Relaxed structures from a DFT study of the reaction Ge2H6(g) → GeH3* + GeH3* (dissociative adsorption) at the two atoms of one dimer (bare Si and bare Si) on otherwise H-covered Si(001)-2×1, with one C atom just under the site

They can include metastable forms and reference structures, such as a clean host or a free molecule. Learned potentials proposed many of the starting structures, and made any amorphous part.

A slab (CGe2H52Si111), relaxed in r2SCAN+rVV10 with the first 64 atoms held:
166
Lattice="15.3748 0 0 0 15.3748 0 0 0 27.5" pbc="T T F"
H 1.922 0.789 6
H 5.766 0.789 6
H 9.609 0.789 6
H 13.453 0.789 6
H 1.922 3.055 6
H 5.766 3.055 6
H 9.609 3.055 6
H 13.453 3.055 6
H 1.922 4.633 6
H 5.766 4.633 6
H 9.609 4.633 6
H 13.453 4.633 6
H 1.922 6.899 6
H 5.766 6.899 6
H 9.609 6.899 6
H 13.453 6.899 6
H 1.922 8.476 6
H 5.766 8.476 6
H 9.609 8.476 6
H 13.453 8.476 6
H 1.922 10.742 6
H 5.766 10.742 6
H 9.609 10.742 6
H 13.453 10.742 6
H 1.922 12.32 6
H 5.766 12.32 6
H 9.609 12.32 6
H 13.453 12.32 6
H 1.922 14.586 6
H 5.766 14.586 6
H 9.609 14.586 6
H 13.453 14.586 6
Si 1.922 1.922 6.968
Si 5.766 1.922 6.968
Si 9.609 1.922 6.968
Si 13.453 1.922 6.968
Si 1.922 5.766 6.968
Si 5.766 5.766 6.968
Si 9.609 5.766 6.968
Si 13.453 5.766 6.968
Si 1.922 9.609 6.968
Si 5.766 9.609 6.968
Si 9.609 9.609 6.968
Si 13.453 9.609 6.968
Si 1.922 13.453 6.968
Si 5.766 13.453 6.968
Si 9.609 13.453 6.968
Si 13.453 13.453 6.968
Si 0 1.922 8.327
Si 3.844 1.922 8.327
Si 7.687 1.922 8.327
Si 11.531 1.922 8.327
Si 0 5.766 8.327
Si 3.844 5.766 8.327
Si 7.687 5.766 8.327
Si 11.531 5.766 8.327
Si 0 9.609 8.327
Si 3.844 9.609 8.327
Si 7.687 9.609 8.327
Si 11.531 9.609 8.327
Si 0 13.453 8.327
Si 3.844 13.453 8.327
Si 7.687 13.453 8.327
Si 11.531 13.453 8.327
Si 11.56 0 9.689
Si 15.329 0.002 9.69
Si 7.652 3.833 9.66
Si 15.354 3.849 9.692
Si 3.901 3.857 9.695
Si 11.567 3.852 9.689
Si 3.903 7.675 9.694
Si 7.665 7.695 9.665
Si 11.573 7.679 9.689
Si 15.359 7.684 9.688
Si 3.859 11.534 9.678
Si 7.643 11.535 9.675
Si 11.555 11.53 9.692
Si 15.32 11.528 9.694
Si 3.865 15.372 9.679
Si 7.648 15.372 9.678
Si 9.588 3.833 10.934
Si 9.602 7.675 10.947
Si 1.912 0.002 10.958
Si 1.947 3.854 10.964
Si 1.948 7.681 10.963
Si 1.906 11.532 10.956
Si 9.588 11.54 10.954
Si 9.598 15.361 10.955
Si 13.44 0.008 11.147
Si 5.81 3.87 11.14
Si 13.458 3.85 11.131
Si 5.815 7.663 11.135
Si 13.468 7.69 11.125
Si 5.751 11.545 11.104
Si 5.756 15.365 11.108
Si 13.431 11.515 11.158
Si 9.591 1.916 12.246
Si 1.918 1.926 12.271
Si 9.509 5.747 12.266
Si 2.041 5.768 12.295
Si 1.908 9.608 12.27
Si 9.603 9.604 12.251
Si 9.592 13.45 12.286
Si 1.906 13.454 12.273
Si 5.749 1.917 12.483
Si 13.461 5.775 12.522
Si 5.737 9.617 12.475
Si 5.756 13.454 12.523
Si 13.43 13.453 12.545
Si 13.434 1.943 12.551
Si 6.113 5.77 12.585
Si 13.406 9.579 12.569
C 7.923 5.76 13.467
Si 7.759 2.026 13.709
Si 0.166 5.769 13.749
Si 11.38 5.837 13.719
Si 7.743 9.55 13.705
Si 3.733 9.617 13.747
Si 0.113 1.938 13.777
Si 3.741 1.921 13.751
Si 11.372 1.953 13.771
Si 3.934 5.769 13.784
Si 11.342 9.493 13.807
Si 0.1 9.595 13.774
Si 11.394 13.442 13.791
Si 0.097 13.454 13.774
Si 3.724 13.455 13.759
Si 7.777 13.46 13.781
Si 8.526 7.384 14.349
Si 8.299 4.194 14.589
Si 10.694 3.933 14.888
Si 0.719 0.006 14.985
Si 3.128 0.004 14.978
Si 10.778 0.019 14.983
Si 8.371 0.08 14.975
Si 0.776 3.861 14.981
Si 3.192 3.857 14.974
Si 0.77 7.678 14.981
Si 3.183 7.683 14.969
Si 0.714 11.525 14.984
Si 3.123 11.531 14.977
Si 8.39 11.473 14.98
Si 10.798 11.478 14.974
Si 10.75 7.596 15.171
H 7.554 7.091 15.83
H 7.622 4.416 15.906
H 11.025 3.939 16.346
H 0.194 0.008 16.383
H 3.668 0.004 16.37
H 11.296 0.034 16.384
H 7.836 0.072 16.37
H 3.71 3.805 16.376
H 0.261 3.873 16.383
H 0.26 7.661 16.384
H 3.693 7.748 16.373
H 0.19 11.526 16.383
H 3.665 11.526 16.369
H 7.842 11.46 16.369
H 11.297 11.492 16.382
H 5.698 6.107 17.08
Ge 6.953 6.941 17.302
H 6.59 8.388 17.62
H 8.705 4.474 18.427
H 9.981 6.63 18.387
Ge 8.651 5.968 18.694
H 8.236 6.227 20.138

A slab (CGe2H52Si111), relaxed in r2SCAN+rVV10 with the first 64 atoms held:
166
Lattice="15.3748 0 0 0 15.3748 0 0 0 27.5" pbc="T T F"
H 1.922 0.789 6
H 5.766 0.789 6
H 9.609 0.789 6
H 13.453 0.789 6
H 1.922 3.055 6
H 5.766 3.055 6
H 9.609 3.055 6
H 13.453 3.055 6
H 1.922 4.633 6
H 5.766 4.633 6
H 9.609 4.633 6
H 13.453 4.633 6
H 1.922 6.899 6
H 5.766 6.899 6
H 9.609 6.899 6
H 13.453 6.899 6
H 1.922 8.476 6
H 5.766 8.476 6
H 9.609 8.476 6
H 13.453 8.476 6
H 1.922 10.742 6
H 5.766 10.742 6
H 9.609 10.742 6
H 13.453 10.742 6
H 1.922 12.32 6
H 5.766 12.32 6
H 9.609 12.32 6
H 13.453 12.32 6
H 1.922 14.586 6
H 5.766 14.586 6
H 9.609 14.586 6
H 13.453 14.586 6
Si 1.922 1.922 6.968
Si 5.766 1.922 6.968
Si 9.609 1.922 6.968
Si 13.453 1.922 6.968
Si 1.922 5.766 6.968
Si 5.766 5.766 6.968
Si 9.609 5.766 6.968
Si 13.453 5.766 6.968
Si 1.922 9.609 6.968
Si 5.766 9.609 6.968
Si 9.609 9.609 6.968
Si 13.453 9.609 6.968
Si 1.922 13.453 6.968
Si 5.766 13.453 6.968
Si 9.609 13.453 6.968
Si 13.453 13.453 6.968
Si 0 1.922 8.327
Si 3.844 1.922 8.327
Si 7.687 1.922 8.327
Si 11.531 1.922 8.327
Si 0 5.766 8.327
Si 3.844 5.766 8.327
Si 7.687 5.766 8.327
Si 11.531 5.766 8.327
Si 0 9.609 8.327
Si 3.844 9.609 8.327
Si 7.687 9.609 8.327
Si 11.531 9.609 8.327
Si 0 13.453 8.327
Si 3.844 13.453 8.327
Si 7.687 13.453 8.327
Si 11.531 13.453 8.327
Si 11.558 0 9.689
Si 15.326 0.001 9.688
Si 7.652 3.834 9.66
Si 15.354 3.849 9.692
Si 3.902 3.857 9.695
Si 11.565 3.853 9.691
Si 3.904 7.674 9.695
Si 7.665 7.695 9.666
Si 11.572 7.679 9.689
Si 15.36 7.684 9.688
Si 3.86 11.534 9.678
Si 7.644 11.535 9.674
Si 11.556 11.531 9.691
Si 15.321 11.528 9.693
Si 3.865 15.372 9.678
Si 7.648 15.372 9.678
Si 9.586 3.837 10.939
Si 9.601 7.675 10.949
Si 1.946 3.853 10.964
Si 1.949 7.678 10.964
Si 1.907 11.529 10.956
Si 9.59 11.543 10.952
Si 1.91 15.372 10.953
Si 9.596 15.366 10.956
Si 13.439 0.007 11.144
Si 5.811 3.87 11.141
Si 13.458 3.851 11.131
Si 5.815 7.661 11.138
Si 13.468 7.691 11.124
Si 5.752 11.546 11.103
Si 5.756 15.366 11.108
Si 13.433 11.515 11.157
Si 9.606 9.608 12.247
Si 1.912 1.92 12.263
Si 9.586 1.92 12.25
Si 2.042 5.765 12.298
Si 9.508 5.75 12.275
Si 1.91 9.606 12.27
Si 1.906 13.451 12.272
Si 9.594 13.453 12.284
Si 5.751 1.917 12.484
Si 13.429 1.941 12.546
Si 13.461 5.777 12.521
Si 5.741 9.618 12.474
Si 5.756 13.454 12.522
Si 13.43 13.452 12.543
Si 6.113 5.768 12.592
Si 13.409 9.58 12.568
C 7.922 5.763 13.48
Si 3.736 1.912 13.737
Si 7.757 2.032 13.72
Si 0.165 5.77 13.749
Si 11.383 5.84 13.722
Si 3.736 9.615 13.744
Si 7.748 9.553 13.701
Si 0.107 1.932 13.769
Si 11.371 1.955 13.771
Si 3.935 5.76 13.793
Si 11.346 9.495 13.803
Si 0.103 9.593 13.776
Si 11.395 13.444 13.79
Si 0.097 13.452 13.773
Si 3.725 13.452 13.758
Si 7.779 13.463 13.778
Si 8.525 7.39 14.36
Si 8.302 4.198 14.609
Si 10.699 3.935 14.891
Si 0.717 0.004 14.983
Si 3.126 0.002 14.975
Si 10.779 0.021 14.983
Si 8.372 0.081 14.976
Si 3.175 3.838 14.961
Si 0.763 3.854 14.972
Si 0.775 7.676 14.985
Si 3.191 7.681 14.969
Si 0.715 11.524 14.984
Si 3.125 11.528 14.976
Si 8.393 11.478 14.975
Si 10.801 11.48 14.971
Si 10.758 7.603 15.17
H 7.494 7.034 15.816
H 7.642 4.43 15.935
H 11.035 3.937 16.347
H 0.192 0.008 16.381
H 3.668 0.009 16.366
H 11.297 0.035 16.383
H 7.838 0.066 16.371
H 3.67 3.747 16.367
H 0.254 3.864 16.376
H 0.265 7.66 16.389
H 3.716 7.757 16.369
H 0.193 11.524 16.383
H 3.668 11.523 16.368
H 7.844 11.47 16.364
H 11.299 11.493 16.38
H 4.972 5.322 17.221
H 7.071 8.976 17.214
Ge 7.374 7.489 17.345
H 8.773 7.267 17.894
Ge 5.641 6.126 18.318
H 4.633 7.028 19.013
H 6.301 5.198 19.328
